Relaxed structures: P4/nmm LaCuOS(101) on Pnma Ca2Ge(001)

2 cells of LaCuOS(101) on 2 of Ca2Ge(001), with [010] along [100]; the film is strained by +3.2% and −4.0% in the plane and +0.4% along its normal. The learned potential PET-MAD placed the film on the substrate, for up to three pairs of terminations. DFT then relaxed up to 6 Å on each side of the interface, with the rest of the substrate held and the rest of the film rigid, and the same atoms of each slab alone.

The interface (40 Ca, 24 Cu, 20 Ge, 24 La, 24 O and 24 S atoms), relaxed in r2SCAN+rVV10:
156
Lattice="0 7.6155 0 -9.6456 0 0 0 0 57.6" pbc="T T F"
Ca -6.029 3.532 7.165
Ca -1.206 3.532 7.165
Ge -8.443 1.95 7.824
Ge -3.62 1.95 7.824
Ca -8.449 6.615 7.823
Ca -3.626 6.615 7.823
Ca -6.031 1.082 9.325
Ca -1.208 1.082 9.325
Ge -6.037 5.694 9.448
Ge -1.214 5.694 9.448
Ca -8.441 3.701 10.215
Ca -3.619 3.701 10.215
Ca -8.437 7.516 11.494
Ca -3.615 7.516 11.494
Ge -6.029 1.931 12.173
Ge -1.206 1.931 12.173
Ca -6.029 4.983 12.414
Ca -1.206 4.983 12.414
Ca -8.44 2.633 13.787
Ca -3.617 2.633 13.787
Ge -8.44 5.685 14.028
Ge -3.617 5.685 14.028
Ca -6.029 0.141 14.706
Ca -1.206 0.141 14.706
Ca -6.029 3.948 15.996
Ca -1.206 3.948 15.996
Ge -8.44 1.877 16.673
Ge -3.617 1.877 16.673
Ca -8.44 6.441 16.914
Ca -3.617 6.441 16.914
Ca -6.029 1.175 18.287
Ca -1.206 1.175 18.287
Ge -6.029 5.738 18.528
Ge -1.206 5.738 18.528
Ca -8.44 3.667 19.205
Ca -3.617 3.667 19.205
Ca -8.44 7.475 20.495
Ca -3.617 7.475 20.495
Ge -6.029 1.931 21.172
Ge -1.206 1.931 21.172
Ca -6.029 4.983 21.413
Ca -1.206 4.983 21.413
Ca -8.44 2.633 22.786
Ca -3.617 2.633 22.786
Ge -8.44 5.685 23.027
Ge -3.617 5.685 23.027
Ca -6.053 0.155 23.661
Ca -1.176 0.096 23.786
Ca -1.224 3.845 24.935
Ca -6.014 3.81 25.041
Ge -8.424 1.781 25.597
Ge -3.689 1.846 25.737
Ca -8.378 6.448 25.899
Ca -3.682 6.49 25.895
Ge -1.172 5.63 27.233
Ca -6.191 1.015 27.53
Ca -1.331 0.914 27.598
Ge -5.968 5.512 27.756
Ca -8.507 3.689 27.855
Ca -3.443 3.896 28.033
Cu -7.724 6.403 29.082
S -8.566 0.874 29.634
O -2.317 0.859 29.831
O -2.71 4.311 30.099
S -8.768 4.611 30.284
La -1.478 6.318 30.36
Cu -7.657 2.6 30.733
La -1.323 2.591 30.96
La -4.558 0.682 31.497
La -4.624 4.506 31.509
O -3.362 6.43 31.849
Cu -8.367 0.416 31.928
O -3.404 2.547 32.033
Cu -8.18 4.559 32.47
S -6.877 6.466 32.749
S -6.814 2.602 32.794
S -0.678 0.695 33.274
S -0.744 4.479 33.408
O -4.199 0.661 33.79
O -4.191 4.521 33.8
Cu -8.993 2.547 33.888
Cu -9.058 6.436 33.921
La -3.014 2.59 34.436
La -2.993 6.399 34.382
La -6.194 0.688 35.133
La -6.194 4.496 35.133
Cu -0.218 0.697 35.694
O -4.995 2.597 35.703
Cu -0.218 4.505 35.694
O -4.995 6.405 35.703
S -8.587 2.599 36.265
S -8.587 6.407 36.265
S -2.341 0.698 36.913
S -2.341 4.506 36.913
O -5.926 0.696 37.477
Cu -1.065 2.604 37.483
O -5.926 4.503 37.477
Cu -1.065 6.412 37.483
La -4.724 2.603 38.05
La -4.724 6.411 38.05
La -7.929 0.688 38.739
La -7.929 4.496 38.739
Cu -1.954 0.697 39.299
O -6.731 2.597 39.309
Cu -1.954 4.505 39.299
O -6.731 6.405 39.309
S -0.676 2.599 39.87
S -0.676 6.407 39.87
S -4.077 0.698 40.519
S -4.077 4.506 40.519
O -7.661 0.696 41.083
Cu -2.8 2.604 41.088
O -7.661 4.503 41.083
Cu -2.8 6.412 41.088
La -6.459 2.603 41.655
La -6.459 6.411 41.655
La -0.019 0.688 42.345
La -0.019 4.496 42.345
Cu -3.689 0.697 42.905
O -8.466 2.597 42.914
Cu -3.689 4.505 42.905
O -8.466 6.405 42.914
S -2.412 2.599 43.476
S -2.412 6.407 43.476
S -5.812 0.698 44.125
S -5.812 4.506 44.125
O -9.397 0.696 44.688
Cu -4.535 2.604 44.694
O -9.397 4.503 44.688
Cu -4.535 6.412 44.694
La -8.194 2.603 45.261
La -8.194 6.411 45.261
La -1.749 0.696 45.941
La -1.749 4.504 45.941
Cu -5.365 0.699 46.473
O -0.562 2.6 46.546
Cu -5.365 4.506 46.473
O -0.562 6.408 46.546
S -4.025 2.603 47.046
S -4.025 6.41 47.046
S -7.557 0.701 47.62
S -7.557 4.509 47.62
Cu -6.109 2.604 48.108
Cu -6.109 6.412 48.108
O -1.405 0.696 48.336
O -1.405 4.503 48.336
La -0.263 2.599 48.849
La -0.263 6.407 48.849
Cu -6.602 0.697 49.717
La -3.382 0.697 49.663
Cu -6.602 4.505 49.717
La -3.382 4.505 49.663
O -2.215 2.601 50.174
O -2.215 6.409 50.174
S -5.757 2.602 50.504
S -5.757 6.409 50.504

The strained slab of P4/nmm LaCuOS(101) alone (24 Cu, 24 La, 24 O and 24 S atoms), relaxed in r2SCAN+rVV10:
96
Lattice="0 7.6155 0 -9.6456 0 0 0 0 34.56" pbc="T T F"
S -8.683 0.631 6.972
S -8.682 4.439 6.972
O -2.603 0.631 7.248
O -2.603 4.439 7.248
La -1.421 2.535 7.748
La -1.421 6.343 7.749
Cu -7.871 2.535 7.784
Cu -7.871 6.343 7.783
La -4.52 0.631 8.622
La -4.52 4.439 8.622
O -3.367 2.535 9.117
O -3.367 6.343 9.117
Cu -8.349 0.631 9.358
Cu -8.351 4.44 9.358
S -6.851 2.533 9.833
S -6.851 6.341 9.833
S -0.76 0.632 10.428
S -0.76 4.439 10.428
O -4.212 0.631 10.919
O -4.212 4.439 10.919
Cu -9.061 2.537 10.99
Cu -9.065 6.345 10.99
La -3.015 2.535 11.523
La -3.015 6.343 11.523
La -6.227 0.626 12.218
La -6.227 4.434 12.218
Cu -0.252 0.635 12.778
O -5.029 2.536 12.788
Cu -0.252 4.443 12.778
O -5.029 6.344 12.788
S -8.62 2.538 13.349
S -8.62 6.346 13.349
S -2.375 0.637 13.998
S -2.375 4.444 13.998
O -5.959 0.634 14.561
Cu -1.098 2.543 14.567
O -5.959 4.442 14.561
Cu -1.098 6.351 14.567
La -4.757 2.542 15.134
La -4.757 6.35 15.134
La -7.963 0.626 15.824
La -7.963 4.434 15.824
Cu -1.987 0.635 16.384
O -6.764 2.536 16.393
Cu -1.987 4.443 16.384
O -6.764 6.344 16.393
S -0.71 2.538 16.955
S -0.71 6.346 16.955
S -4.11 0.637 17.604
S -4.11 4.444 17.604
O -7.695 0.634 18.167
Cu -2.834 2.543 18.173
O -7.695 4.442 18.167
Cu -2.834 6.351 18.173
La -6.493 2.542 18.74
La -6.493 6.35 18.74
La -0.052 0.626 19.429
La -0.052 4.434 19.429
Cu -3.722 0.635 19.99
O -8.499 2.536 19.999
Cu -3.722 4.443 19.99
O -8.499 6.344 19.999
S -2.446 2.538 20.561
S -2.446 6.346 20.561
S -5.846 0.637 21.209
S -5.846 4.444 21.209
O -9.43 0.634 21.773
Cu -4.569 2.543 21.779
O -9.43 4.442 21.773
Cu -4.569 6.351 21.779
La -8.228 2.542 22.346
La -8.228 6.35 22.346
La -1.783 0.635 23.026
La -1.783 4.442 23.026
Cu -5.399 0.637 23.558
O -0.595 2.539 23.631
Cu -5.399 4.445 23.558
O -0.595 6.347 23.631
S -4.059 2.541 24.131
S -4.059 6.349 24.131
S -7.59 0.64 24.705
S -7.59 4.448 24.705
Cu -6.143 2.543 25.193
Cu -6.143 6.35 25.193
O -1.439 0.634 25.421
O -1.439 4.442 25.421
La -0.296 2.537 25.934
La -0.296 6.345 25.934
La -3.416 0.636 26.747
La -3.416 4.444 26.747
Cu -6.635 0.636 26.801
Cu -6.635 4.444 26.801
O -2.249 2.539 27.259
O -2.249 6.347 27.259
S -5.79 2.54 27.588
S -5.79 6.348 27.588

The interface (40 Ca, 24 Cu, 20 Ge, 24 La, 24 O and 24 S atoms), relaxed in r2SCAN+rVV10:
156
Lattice="0 7.6155 0 -9.6456 0 0 0 0 57.6" pbc="T T F"
Ca -6.029 3.532 7.033
Ca -1.206 3.532 7.033
Ge -8.443 1.95 7.692
Ge -3.62 1.95 7.692
Ca -8.449 6.615 7.691
Ca -3.626 6.615 7.691
Ca -6.031 1.082 9.194
Ca -1.208 1.082 9.194
Ge -6.037 5.694 9.316
Ge -1.214 5.694 9.316
Ca -8.441 3.701 10.083
Ca -3.619 3.701 10.083
Ca -8.437 7.516 11.362
Ca -3.615 7.516 11.362
Ge -6.029 1.931 12.041
Ge -1.206 1.931 12.041
Ca -6.029 4.983 12.282
Ca -1.206 4.983 12.282
Ca -8.44 2.633 13.655
Ca -3.617 2.633 13.655
Ge -8.44 5.685 13.896
Ge -3.617 5.685 13.896
Ca -6.029 0.141 14.574
Ca -1.206 0.141 14.574
Ca -6.029 3.948 15.864
Ca -1.206 3.948 15.864
Ge -8.44 1.877 16.541
Ge -3.617 1.877 16.541
Ca -8.44 6.441 16.782
Ca -3.617 6.441 16.782
Ca -6.029 1.175 18.155
Ca -1.206 1.175 18.155
Ge -6.029 5.738 18.396
Ge -1.206 5.738 18.396
Ca -8.44 3.667 19.073
Ca -3.617 3.667 19.073
Ca -8.44 7.475 20.363
Ca -3.617 7.475 20.363
Ge -6.029 1.931 21.04
Ge -1.206 1.931 21.04
Ca -6.029 4.983 21.281
Ca -1.206 4.983 21.281
Ca -8.44 2.633 22.654
Ca -3.617 2.633 22.654
Ge -8.44 5.685 22.895
Ge -3.617 5.685 22.895
Ca -5.914 0.106 23.507
Ca -1.297 0.144 23.609
Ca -6.073 3.875 24.795
Ca -1.224 3.893 24.88
Ge -3.498 1.699 25.358
Ge -8.483 1.986 25.687
Ca -3.668 6.27 25.846
Ca -8.387 6.644 25.762
Ca -5.715 1.213 27.097
Ge -6.077 5.435 27.292
Ca -1.39 1.195 27.368
Ge -1.188 5.881 27.367
Ca -8.741 4.06 27.819
O -5.649 1.193 29.339
Ca -3.196 5.092 29.373
Cu -0.191 6.717 29.395
La -6.462 3.157 29.945
La -6.603 6.837 29.885
O -5.126 4.95 30.439
S -8.991 0.949 30.744
Cu -0.41 2.947 30.796
S -8.851 4.878 30.889
S -2.588 2.997 31.582
S -2.607 6.799 31.691
O -5.993 2.905 32.139
Cu -1.232 0.978 32.152
Cu -1.261 4.958 32.17
O -6.014 6.93 32.157
La -4.792 4.94 32.719
La -4.736 1.089 32.826
La -8.054 6.828 33.426
La -8.039 2.993 33.45
Cu -1.998 3.015 33.878
O -6.822 1.107 34.014
O -6.843 4.911 33.954
Cu -2.012 6.783 33.979
S -0.782 1.107 34.57
S -0.764 4.892 34.588
S -4.156 3.009 35.208
S -4.156 6.817 35.208
Cu -2.879 1.108 35.777
O -7.741 3.007 35.771
Cu -2.879 4.916 35.777
O -7.741 6.814 35.771
La -6.538 1.107 36.344
La -6.538 4.915 36.344
La -0.098 2.999 37.033
La -0.098 6.807 37.033
O -8.545 1.101 37.603
Cu -3.768 3.008 37.594
O -8.545 4.908 37.603
Cu -3.768 6.816 37.594
S -2.491 1.103 38.165
S -2.491 4.911 38.165
S -5.891 3.009 38.813
S -5.891 6.817 38.813
Cu -4.615 1.108 39.383
O -9.476 3.007 39.377
Cu -4.615 4.916 39.383
O -9.476 6.814 39.377
La -8.274 1.107 39.95
La -8.274 4.915 39.95
La -1.834 2.999 40.639
La -1.834 6.807 40.639
O -0.635 1.101 41.209
Cu -5.504 3.008 41.199
O -0.635 4.908 41.209
Cu -5.504 6.816 41.199
S -4.227 1.103 41.77
S -4.227 4.911 41.77
S -7.627 3.009 42.419
S -7.627 6.817 42.419
Cu -6.35 1.108 42.989
O -1.566 3.007 42.983
Cu -6.35 4.916 42.989
O -1.566 6.814 42.983
La -0.364 1.107 43.555
La -0.364 4.915 43.555
La -3.569 2.999 44.245
La -3.569 6.807 44.245
O -2.371 1.101 44.814
Cu -7.239 3.008 44.805
O -2.371 4.908 44.814
Cu -7.239 6.816 44.805
S -5.962 1.103 45.376
S -5.962 4.911 45.376
S -9.383 3.009 45.95
S -9.383 6.816 45.95
Cu -8.025 1.105 46.52
Cu -8.025 4.913 46.52
O -3.306 3.005 46.616
O -3.306 6.812 46.616
La -2.06 1.099 47.098
La -2.06 4.907 47.098
La -5.292 3.005 47.999
La -5.292 6.813 47.999
Cu -8.648 3.008 48.169
Cu -8.648 6.816 48.169
O -4.033 1.101 48.481
O -4.033 4.909 48.481
S -7.512 1.104 48.884
S -7.512 4.912 48.884
Cu -0.038 1.104 49.587
Cu -0.038 4.912 49.587
S -1.264 3.007 49.714
S -1.264 6.815 49.714
O -4.644 3.004 50.467
O -4.644 6.812 50.467
La -3.521 1.102 50.645
La -3.521 4.91 50.645

The strained slab of P4/nmm LaCuOS(101) alone (24 Cu, 24 La, 24 O and 24 S atoms), relaxed in r2SCAN+rVV10:
96
Lattice="0 7.6155 0 -9.6456 0 0 0 0 34.56" pbc="T T F"
La -6.567 2.987 6.903
La -6.567 6.795 6.903
O -5.434 1.083 7.066
O -5.434 4.891 7.066
S -8.818 1.082 7.837
S -8.818 4.89 7.837
Cu -0.384 2.986 7.972
Cu -0.384 6.794 7.972
S -2.544 2.987 8.681
S -2.544 6.795 8.681
O -6.049 2.987 9.06
O -6.049 6.795 9.06
Cu -1.407 1.083 9.385
Cu -1.407 4.891 9.385
La -4.79 1.084 9.554
La -4.79 4.891 9.554
La -8.021 2.988 10.468
La -8.021 6.796 10.468
O -6.762 1.084 10.942
O -6.762 4.892 10.942
Cu -2.054 2.987 11.038
Cu -2.054 6.795 11.038
S -0.678 1.082 11.616
S -0.678 4.889 11.616
S -4.11 2.99 12.194
S -4.11 6.798 12.194
Cu -2.834 1.089 12.764
O -7.695 2.988 12.758
Cu -2.834 4.896 12.764
O -7.695 6.795 12.758
La -6.493 1.088 13.331
La -6.493 4.896 13.331
La -0.053 2.98 14.02
La -0.053 6.788 14.02
O -8.5 1.082 14.59
Cu -3.723 2.989 14.58
O -8.5 4.889 14.59
Cu -3.723 6.796 14.58
S -2.446 1.084 15.151
S -2.446 4.891 15.151
S -5.846 2.99 15.8
S -5.846 6.798 15.8
Cu -4.569 1.089 16.369
O -9.43 2.988 16.364
Cu -4.569 4.896 16.369
O -9.43 6.795 16.364
La -8.228 1.088 16.936
La -8.228 4.896 16.936
La -1.788 2.98 17.626
La -1.788 6.788 17.626
O -0.59 1.082 18.195
Cu -5.458 2.989 18.186
O -0.59 4.889 18.195
Cu -5.458 6.796 18.186
S -4.181 1.084 18.757
S -4.181 4.891 18.757
S -7.581 2.99 19.406
S -7.581 6.798 19.406
Cu -6.305 1.089 19.975
O -1.52 2.988 19.969
Cu -6.305 4.896 19.975
O -1.52 6.795 19.969
La -0.318 1.088 20.542
La -0.318 4.896 20.542
La -3.523 2.98 21.231
La -3.523 6.788 21.231
O -2.325 1.082 21.801
Cu -7.193 2.989 21.792
O -2.325 4.889 21.801
Cu -7.193 6.796 21.792
S -5.917 1.084 22.363
S -5.917 4.891 22.363
S -9.337 2.99 22.936
S -9.337 6.797 22.936
Cu -7.979 1.086 23.507
Cu -7.979 4.894 23.507
O -3.26 2.986 23.602
O -3.26 6.793 23.602
La -2.014 1.08 24.085
La -2.014 4.888 24.085
La -5.246 2.986 24.986
La -5.246 6.794 24.986
Cu -8.602 2.989 25.155
Cu -8.602 6.796 25.155
O -3.987 1.082 25.468
O -3.987 4.889 25.468
S -7.467 1.085 25.871
S -7.467 4.893 25.871
Cu -9.638 1.085 26.574
Cu -9.638 4.893 26.574
S -1.219 2.988 26.701
S -1.219 6.795 26.701
O -4.598 2.985 27.454
O -4.598 6.793 27.454
La -3.475 1.083 27.631
La -3.475 4.89 27.631
